Relaxed structures from a DFT study of Sb on Si's site in SiC (P63mc); 4H polytype, hexagonal (h) Si site

They can include metastable forms, forms that only their symmetry keeps from distorting, and reference structures, such as a clean host or a free molecule. Many lattices were held, and may come from another functional.

A supercell with the defect (36 C, 1 Sb and 35 Si atoms, charge +1), relaxed in r2SCAN:
72
Lattice="9.228 0 0 4.614 7.9917 0 0 0 10.0714" pbc="T T T"
Si 9.229 5.331 -0.001
Si 7.694 7.989 -0.001
Si 10.763 7.989 -0.001
C 1.674 2.741 1.827
C 7.556 2.741 1.827
C 4.615 7.836 1.827
C 3.075 0.001 1.891
C 6.155 0.001 1.891
C 4.615 2.669 1.881
C 3.082 5.325 1.881
C 6.148 5.325 1.881
C 9.229 5.325 1.891
Si 3.12 1.775 2.522
Si 6.11 1.775 2.522
Sb 9.229 1.776 2.525
Si 4.615 4.439 2.521
Si 7.67 4.477 2.522
Si 10.788 4.477 2.522
Si 6.175 7.066 2.522
Si 9.229 7.103 2.526
Si 12.283 7.067 2.522
C 3.074 1.776 4.412
C 6.155 1.776 4.412
C 4.615 4.439 4.41
C 7.691 4.436 4.412
C 10.766 4.436 4.412
C 6.151 7.105 4.412
C 9.229 7.103 4.415
C 12.307 7.105 4.412
C 9.229 1.775 4.591
Si 4.615 2.666 5.038
Si 3.079 5.326 5.038
Si 6.15 5.326 5.038
Si 9.229 5.329 5.042
Si 7.692 7.99 5.042
Si 10.765 7.99 5.042
Si 1.57 2.682 5.088
Si 7.659 2.682 5.088
Si 4.615 7.955 5.088
C 3.077 -0.001 6.925
C 6.153 -0.001 6.925
C 4.615 2.662 6.918
C 3.075 5.328 6.918
C 6.154 5.328 6.918
C 9.229 5.327 6.925
C 1.548 2.669 6.952
C 7.681 2.669 6.952
C 4.615 7.98 6.952
Si 1.545 0.884 7.56
Si 4.615 0.887 7.554
Si 7.685 0.884 7.56
Si 3.089 3.559 7.552
Si 6.14 3.559 7.552
Si 9.229 3.558 7.56
Si 4.615 6.201 7.552
Si 7.691 6.215 7.554
Si 10.767 6.215 7.554
C 4.615 0.888 9.449
C 3.092 3.56 9.432
C 6.137 3.56 9.432
C 4.615 6.197 9.432
C 7.69 6.215 9.449
C 10.767 6.215 9.449
C 1.54 0.887 9.454
C 7.689 0.887 9.454
C 9.229 3.553 9.454
Si 1.563 2.678 10.02
Si 7.666 2.678 10.02
Si 4.615 7.963 10.02
Si 4.615 2.664 10.063
Si 3.077 5.327 10.063
Si 6.153 5.327 10.063

A supercell with the defect (128 C, 1 Sb and 127 Si atoms, charge +1), relaxed in r2SCAN:
256
Lattice="12.304 0 0 6.152 10.6556 0 0 0 20.1428" pbc="T T T"
C 1.676 2.744 1.824
C 10.625 2.749 1.825
C 6.155 10.489 1.825
C 3.074 0.001 1.889
C 6.152 0.001 1.887
C 9.231 0.002 1.889
C 4.633 2.669 1.881
C 7.669 2.669 1.881
C 3.09 5.342 1.881
C 6.151 5.327 1.882
C 9.212 5.343 1.88
C 12.304 5.326 1.888
C 4.608 7.971 1.881
C 7.695 7.97 1.88
C 10.765 7.991 1.887
C 13.843 7.992 1.887
Si 3.132 1.777 2.52
Si 6.152 1.777 2.518
Si 9.172 1.778 2.52
Sb 12.302 1.775 2.521
Si 4.621 4.444 2.518
Si 7.683 4.445 2.518
Si 10.739 4.49 2.521
Si 13.87 4.489 2.52
Si 6.153 7.095 2.519
Si 9.229 7.104 2.518
Si 12.305 7.111 2.521
Si 15.381 7.104 2.518
Si 7.719 9.719 2.521
Si 16.892 9.718 2.52
Si 10.772 9.766 2.521
Si 13.839 9.766 2.521
C 3.077 1.779 4.413
C 6.154 1.778 4.412
C 9.231 1.78 4.413
C 4.617 4.442 4.412
C 7.691 4.442 4.412
C 10.767 4.441 4.413
C 13.845 4.44 4.413
C 6.154 7.104 4.412
C 9.23 7.106 4.412
C 12.306 7.106 4.413
C 15.382 7.105 4.412
C 7.69 9.769 4.413
C 10.768 9.77 4.413
C 13.844 9.77 4.413
C 16.922 9.769 4.413
C 12.306 1.777 4.59
Si 3.08 -0.001 5.043
Si 6.153 0.001 5.041
Si 9.226 -0.001 5.043
Si 4.62 2.668 5.043
Si 7.685 2.669 5.043
Si 3.083 5.332 5.043
Si 6.153 5.328 5.041
Si 9.223 5.332 5.044
Si 12.305 5.333 5.043
Si 4.615 7.986 5.044
Si 7.691 7.986 5.044
Si 10.767 7.993 5.041
Si 13.843 7.993 5.041
Si 1.572 2.684 5.091
Si 10.734 2.685 5.091
Si 6.153 10.618 5.091
C 3.076 0 6.926
C 6.152 0 6.925
C 9.229 0.001 6.926
C 4.614 2.665 6.927
C 7.69 2.665 6.927
C 3.077 5.328 6.927
C 6.152 5.328 6.926
C 9.227 5.328 6.927
C 12.304 5.327 6.926
C 4.615 7.991 6.927
C 7.69 7.991 6.927
C 10.766 7.992 6.925
C 13.842 7.992 6.925
C 1.547 2.669 6.954
C 10.757 2.67 6.955
C 6.152 10.645 6.955
Si 1.542 0.885 7.573
Si 4.615 0.887 7.56
Si 7.688 0.887 7.56
Si 10.761 0.885 7.573
Si 3.084 3.556 7.574
Si 6.151 3.552 7.561
Si 9.218 3.557 7.574
Si 12.303 3.557 7.573
Si 4.614 6.215 7.561
Si 7.689 6.215 7.561
Si 10.765 6.216 7.56
Si 13.842 6.216 7.56
Si 6.151 8.868 7.574
Si 9.228 8.878 7.56
Si 12.303 8.879 7.558
Si 15.379 8.878 7.56
C 12.302 8.878 9.449
C 1.537 0.886 9.458
C 4.612 0.886 9.45
C 7.688 0.886 9.45
C 10.763 0.886 9.458
C 6.15 3.55 9.451
C 3.077 3.552 9.459
C 9.223 3.552 9.459
C 12.302 3.551 9.458
C 4.612 6.214 9.451
C 7.688 6.214 9.451
C 10.764 6.214 9.45
C 13.84 6.214 9.45
C 6.15 8.874 9.459
C 9.226 8.878 9.45
C 15.378 8.878 9.45
Si 1.538 2.664 10.08
Si 4.615 2.662 10.078
Si 7.687 2.663 10.078
Si 10.763 2.664 10.08
Si 3.075 5.329 10.078
Si 6.151 5.327 10.075
Si 9.226 5.329 10.078
Si 12.303 5.329 10.077
Si 4.612 7.989 10.078
Si 7.69 7.989 10.078
Si 10.765 7.991 10.074
Si 13.84 7.991 10.074
Si 6.151 10.653 10.08
Si 9.229 10.654 10.077
Si 12.303 10.654 10.074
Si 15.377 10.654 10.077
C 0 -0.001 11.963
C 3.077 -0.001 11.962
C 6.152 -0.001 11.959
C 9.227 -0.001 11.962
C 1.538 2.664 11.963
C 4.614 2.663 11.962
C 7.689 2.663 11.962
C 10.765 2.664 11.963
C 3.075 5.328 11.962
C 6.152 5.328 11.959
C 9.228 5.329 11.962
C 12.304 5.329 11.962
C 4.613 7.991 11.962
C 7.691 7.991 11.962
C 10.766 7.992 11.96
C 13.841 7.992 11.959
Si 3.077 1.776 12.59
Si 6.153 1.775 12.59
Si 9.228 1.776 12.59
Si 12.305 1.776 12.591
Si 4.615 4.44 12.589
Si 7.69 4.44 12.589
Si 10.767 4.441 12.59
Si 13.842 4.441 12.59
Si 6.153 7.104 12.589
Si 9.23 7.105 12.59
Si 12.305 7.105 12.59
Si 15.379 7.105 12.59
Si 7.691 9.768 12.59
Si 10.767 9.768 12.59
Si 13.842 9.768 12.59
Si 16.918 9.768 12.59
C 3.078 1.777 14.483
C 6.154 1.776 14.481
C 9.23 1.777 14.483
C 12.306 1.778 14.484
C 4.616 4.441 14.481
C 7.692 4.441 14.481
C 10.768 4.442 14.483
C 13.844 4.442 14.483
C 6.154 7.105 14.481
C 9.231 7.106 14.481
C 12.306 7.106 14.484
C 15.38 7.106 14.481
C 7.692 9.769 14.483
C 10.768 9.769 14.484
C 13.844 9.769 14.484
C 16.919 9.769 14.483
Si 0.001 0 15.101
Si 3.078 0 15.103
Si 6.153 0 15.104
Si 9.228 0 15.103
Si 1.539 2.665 15.101
Si 4.616 2.664 15.1
Si 7.689 2.664 15.1
Si 10.766 2.665 15.101
Si 3.077 5.33 15.1
Si 6.153 5.329 15.101
Si 9.229 5.33 15.1
Si 12.305 5.33 15.103
Si 4.613 7.992 15.1
Si 7.693 7.992 15.1
Si 10.767 7.993 15.104
Si 13.843 7.993 15.104
C 3.077 0 16.993
C 6.152 0 16.994
C 9.227 0 16.993
C 1.54 2.665 16.992
C 4.617 2.662 16.987
C 7.687 2.663 16.987
C 10.764 2.665 16.993
C 6.152 5.328 16.989
C 9.228 5.331 16.987
C 12.304 5.329 16.993
C 15.38 5.331 16.987
C 7.693 7.99 16.987
C 10.767 7.992 16.994
C 13.842 7.992 16.994
C 16.915 7.99 16.987
C 6.152 10.654 16.992
Si 1.539 0.886 17.612
Si 4.614 0.887 17.619
Si 7.688 0.887 17.619
Si 10.763 0.886 17.613
Si 3.084 3.556 17.605
Si 6.151 3.552 17.615
Si 9.219 3.556 17.605
Si 12.303 3.554 17.612
Si 4.614 6.215 17.615
Si 7.688 6.215 17.614
Si 10.765 6.216 17.619
Si 13.842 6.216 17.619
Si 6.151 8.869 17.605
Si 9.228 8.878 17.619
Si 12.303 8.879 17.622
Si 15.379 8.878 17.619
C 1.537 0.886 19.516
C 4.612 0.887 19.517
C 7.688 0.887 19.517
C 10.764 0.886 19.517
C 3.091 3.56 19.496
C 6.15 3.552 19.51
C 9.208 3.56 19.495
C 12.302 3.551 19.516
C 4.613 6.213 19.51
C 7.686 6.213 19.51
C 10.763 6.214 19.517
C 13.841 6.214 19.517
C 6.15 8.857 19.495
C 9.226 8.877 19.517
C 12.302 8.878 19.518
C 15.379 8.877 19.517
Si 1.563 2.678 20.084
Si 4.62 2.664 20.131
Si 7.681 2.664 20.131
Si 10.738 2.679 20.084
Si 3.08 5.333 20.131
Si 6.151 5.327 20.134
Si 9.222 5.333 20.131
Si 12.303 5.332 20.136
Si 4.61 7.983 20.131
Si 7.692 7.983 20.131
Si 10.766 7.991 20.139
Si 13.84 7.991 20.139
Si 6.152 10.623 20.084
Si 9.231 10.652 20.136
Si 12.303 10.654 20.139
Si 15.375 10.653 20.137

A supercell with the defect (36 C, 1 Sb and 35 Si atoms, charge +1), relaxed in HSE06 with r2SCAN's correction to the forces for the k-mesh:
72
Lattice="9.2062 0 0 4.6031 7.9728 0 0 0 10.0483" pbc="T T T"
C 1.664 2.732 1.825
C 7.542 2.731 1.825
C 4.602 7.823 1.824
C 3.066 0 1.886
C 6.139 0 1.886
C 4.603 2.663 1.876
C 3.074 5.312 1.876
C 6.132 5.312 1.876
C 9.206 5.312 1.886
Si 3.113 1.772 2.516
Si 6.097 1.772 2.516
Sb 9.209 1.774 2.518
Si 4.605 4.431 2.514
Si 7.654 4.468 2.516
Si 10.763 4.468 2.516
Si 6.162 7.053 2.516
Si 9.208 7.088 2.519
Si 12.255 7.053 2.516
C 3.071 1.778 4.401
C 6.146 1.778 4.401
C 4.609 4.435 4.399
C 7.679 4.432 4.401
C 10.746 4.432 4.401
C 6.141 7.095 4.401
C 9.212 7.093 4.404
C 12.283 7.095 4.401
C 9.212 1.778 4.573
Si 3.073 0.002 5.029
Si 6.139 0.002 5.029
Si 4.606 2.663 5.025
Si 3.074 5.317 5.025
Si 6.138 5.317 5.025
Si 9.209 5.32 5.029
Si 1.568 2.679 5.074
Si 7.643 2.679 5.074
Si 4.606 7.94 5.074
C 3.069 0 6.909
C 6.138 0 6.909
C 1.544 2.663 6.936
C 4.604 2.656 6.901
C 7.663 2.663 6.936
C 6.139 5.316 6.901
C 9.207 5.315 6.909
C 12.274 5.316 6.901
C 4.604 7.962 6.936
Si 1.538 0.88 7.542
Si 4.601 0.883 7.536
Si 7.664 0.88 7.542
Si 3.079 3.548 7.534
Si 6.123 3.548 7.534
Si 9.204 3.548 7.542
Si 4.601 6.184 7.534
Si 7.67 6.199 7.536
Si 10.738 6.199 7.536
C 1.529 0.88 9.431
C 4.597 0.881 9.426
C 7.664 0.88 9.431
C 3.078 3.547 9.41
C 6.115 3.547 9.41
C 9.2 3.54 9.431
C 4.597 6.178 9.41
C 7.665 6.195 9.426
C 10.735 6.195 9.426
Si 1.555 2.669 9.996
Si 4.6 2.655 10.039
Si 7.644 2.669 9.996
Si 6.134 5.313 10.039
Si 9.203 5.317 10.046
Si 12.272 5.313 10.039
Si 4.6 7.943 9.996
Si 7.672 7.968 10.046
Si 10.733 7.968 10.046

A supercell with the defect (36 C, 1 Sb and 35 Si atoms, charge +1), relaxed in PBEsol with r2SCAN's correction to the forces for the k-mesh:
72
Lattice="9.2371 0 0 4.6185 7.9995 0 0 0 10.0796" pbc="T T T"
C 1.676 2.745 1.826
C 7.56 2.745 1.826
C 4.619 7.84 1.827
C 3.077 0 1.892
C 6.16 0 1.892
C 4.618 2.672 1.881
C 3.084 5.329 1.881
C 6.152 5.329 1.881
C 9.237 5.33 1.892
Si 3.124 1.777 2.524
Si 6.117 1.778 2.524
Sb 9.239 1.78 2.527
Si 4.621 4.446 2.522
Si 7.68 4.484 2.524
Si 10.799 4.484 2.524
Si 6.184 7.076 2.524
Si 9.24 7.112 2.527
Si 12.296 7.076 2.524
C 3.082 1.784 4.415
C 6.167 1.784 4.415
C 7.705 4.447 4.415
C 10.782 4.448 4.415
C 4.625 4.45 4.413
C 6.162 7.119 4.415
C 9.243 7.117 4.418
C 12.324 7.119 4.415
C 9.243 1.784 4.598
Si 3.084 0.003 5.045
Si 6.159 0.003 5.045
Si 4.622 2.673 5.04
Si 3.084 5.335 5.04
Si 6.159 5.335 5.04
Si 9.24 5.338 5.045
Si 1.575 2.689 5.091
Si 7.668 2.689 5.091
Si 4.622 7.965 5.091
C 3.08 -0.001 6.93
C 6.158 -0.001 6.93
C 4.619 2.664 6.922
C 6.16 5.334 6.922
C 9.238 5.333 6.93
C 12.315 5.334 6.922
C 1.549 2.672 6.959
C 7.689 2.672 6.959
C 4.619 7.988 6.959
Si 1.543 0.883 7.566
Si 4.616 0.886 7.56
Si 7.689 0.883 7.566
Si 3.09 3.56 7.557
Si 6.143 3.56 7.557
Si 9.235 3.56 7.566
Si 4.617 6.204 7.557
Si 7.695 6.219 7.56
Si 10.775 6.219 7.56
C 3.088 3.559 9.439
C 6.134 3.559 9.439
C 4.612 6.197 9.439
C 1.534 0.882 9.461
C 4.612 0.884 9.455
C 7.689 0.882 9.461
C 9.23 3.552 9.461
C 7.69 6.216 9.455
C 10.77 6.216 9.455
Si 1.56 2.678 10.025
Si 7.669 2.678 10.025
Si 4.615 7.969 10.025
Si 4.614 2.664 10.071
Si 6.154 5.331 10.071
Si 9.233 5.335 10.078
Si 12.312 5.331 10.071
Si 7.697 7.995 10.078
Si 10.769 7.995 10.078
